Relaxed point defects in OsV4 (I4/m)

Each is one defect in a periodic cell, named by the atoms that it adds and removes. Nearby atoms may have rearranged, and its site needn't be the most stable one. Unless it was free, the lattice is the bulk crystal's, which may come from another functional.

One V vacancy (Os12V47), relaxed in r2SCAN:
59
Lattice="-6.6826 6.6826 0 -6.6826 -6.6826 0 6.6826 0 8.8911" pbc="T T T"
V -8.069 -2.631 0
V -3.989 -1.358 0
V -10.702 -1.306 0
Os -6.676 -0.017 0
V -2.658 1.337 0
V -9.332 1.369 0
V -5.35 2.67 0
V -8.009 4.014 0
Os -6.684 6.677 0
V -7.297 -4.64 1.422
V -11.369 0.732 1.432
Os -3.338 -3.343 1.476
V -5.996 -2.069 1.455
V -8.695 -0.665 1.489
V -2.014 -0.655 1.484
V -4.677 0.658 1.487
V -7.347 2.006 1.482
Os -3.344 3.338 1.482
V -6.005 4.679 1.488
V -7.998 -2.677 2.945
Os 0.002 0.009 2.949
V -5.327 -4.006 2.974
V -1.349 -2.676 2.955
V -4.017 -1.332 2.958
Os -6.683 -0.006 2.966
V -9.358 1.325 2.958
V -2.675 1.331 2.96
V -5.357 2.668 2.971
V -4.013 5.348 2.967
V -6.017 -2.01 4.438
V -8.693 -0.675 4.45
V -2.01 -0.675 4.441
V 2.005 0.665 4.424
V -0.675 2.003 4.43
Os -3.342 3.338 4.434
Os -3.342 -3.344 4.458
V 0.666 -2.01 4.453
V -4.678 0.665 4.467
V -7.358 2.003 4.461
V -2.675 -5.352 5.931
V -1.316 -2.677 5.946
V -4.013 -1.335 5.924
V 2.666 -1.332 5.934
Os -6.681 0.009 5.942
Os 0 -0.006 5.925
V -2.675 1.325 5.933
V -5.327 2.677 5.917
V 1.326 2.668 5.921
V -1.349 4.006 5.937
Os -3.344 -3.344 7.409
V 0.687 -2.069 7.436
V -2.012 -0.665 7.402
V 4.669 -0.655 7.407
V 2.005 0.658 7.404
V -0.665 2.006 7.409
Os -3.338 3.34 7.415
V 0.677 4.679 7.403
V -0.614 -4.64 7.469
V -4.686 0.732 7.46

One Os vacancy (Os11V48), relaxed in r2SCAN:
59
Lattice="-6.6826 6.6826 0 -6.6826 -6.6826 0 6.6826 0 8.8911" pbc="T T T"
V -5.333 -3.97 0
V -8.007 -2.688 0
V -10.652 -1.349 0
V -3.994 -1.325 0
Os -6.683 0 0
V -9.371 1.325 0
V -2.713 1.349 0
V -5.358 2.688 0
V -8.032 3.97 0
V -7.325 -4.752 1.433
V -1.931 -0.642 1.433
V -11.434 0.642 1.433
V -6.04 4.752 1.433
Os -3.341 -3.341 1.488
V -6.018 -2.012 1.486
V -8.695 -0.665 1.486
V -4.671 0.665 1.486
V -7.347 2.012 1.486
Os -3.341 3.341 1.488
V -5.358 -4.02 2.955
V -8.014 -2.671 2.965
V -1.324 -2.663 2.955
V -4.011 -1.331 2.965
Os -6.683 0 2.968
Os 0 0 2.971
V -9.354 1.331 2.965
V -2.663 1.324 2.955
V -5.352 2.671 2.965
V -4.02 5.358 2.955
Os -3.341 -3.341 4.446
V 0.669 -2.017 4.441
V -2.017 -0.669 4.441
V 2.017 0.669 4.441
V -0.669 2.017 4.441
Os -3.341 3.341 4.446
V -6.014 -2.017 4.45
V -8.7 -0.669 4.45
V -4.665 0.669 4.45
V -7.352 2.017 4.45
V -2.663 -5.358 5.936
V -1.331 -2.671 5.926
V -4.02 -1.324 5.936
V 2.671 -1.331 5.926
Os -6.683 0 5.921
Os 0 0 5.923
V -2.671 1.331 5.926
V -5.358 2.663 5.936
V 1.331 2.671 5.926
V -1.324 4.02 5.936
Os -3.341 -3.341 7.403
V 0.665 -2.012 7.406
V -2.012 -0.665 7.406
V 2.012 0.665 7.406
V -0.665 2.012 7.406
Os -3.341 3.341 7.403
V -0.642 -4.752 7.458
V 4.752 -0.642 7.458
V -4.752 0.642 7.458
V 0.642 4.752 7.458
